Relaxed crystal structures

Ba2Al (C2/m), relaxed in optB86b-vdW:
{"group": "C2/m", "cell": {"a": 17.979, "b": 4.524, "c": 6.864, "beta": 103.15}, "sites": [["Ba", "4i", 0.0847, 0, 0.2955], ["Ba", "4i", 0.3428, 0, 0.1728], ["Al", "4i", 0.2644, 0, 0.612]]}

Ra2Al (C2/m), relaxed in optB86b-vdW:
{"group": "C2/m", "cell": {"a": 18.491, "b": 4.558, "c": 7.099, "beta": 103.62}, "sites": [["Ra", "4i", 0.0804, 0, 0.2949], ["Ra", "4i", 0.3436, 0, 0.1683], ["Al", "4i", 0.2636, 0, 0.6056]]}

Sr2Al (C2/m), relaxed in optB86b-vdW:
{"group": "C2/m", "cell": {"a": 16.783, "b": 4.494, "c": 6.603, "beta": 101.69}, "sites": [["Sr", "4i", 0.0822, 0, 0.2937], ["Sr", "4i", 0.3428, 0, 0.1702], ["Al", "4i", 0.2657, 0, 0.6175]]}

Sr2Ga (C2/m), relaxed in optB86b-vdW:
{"group": "C2/m", "cell": {"a": 16.366, "b": 4.469, "c": 6.505, "beta": 101.01}, "sites": [["Sr", "4i", 0.0864, 0, 0.2931], ["Sr", "4i", 0.3411, 0, 0.1761], ["Ga", "4i", 0.2665, 0, 0.6256]]}

Ba2Ga (C2/m), relaxed in optB86b-vdW:
{"group": "C2/m", "cell": {"a": 17.458, "b": 4.494, "c": 6.845, "beta": 101.77}, "sites": [["Ba", "4i", 0.0893, 0, 0.2913], ["Ba", "4i", 0.3421, 0, 0.1811], ["Ga", "4i", 0.2636, 0, 0.6178]]}

Ca2Ga (C2/m), relaxed in optB86b-vdW:
{"group": "C2/m", "cell": {"a": 15.089, "b": 4.263, "c": 6.014, "beta": 100.79}, "sites": [["Ca", "4i", 0.0837, 0, 0.293], ["Ca", "4i", 0.3447, 0, 0.1728], ["Ga", "4i", 0.2676, 0, 0.6349]]}
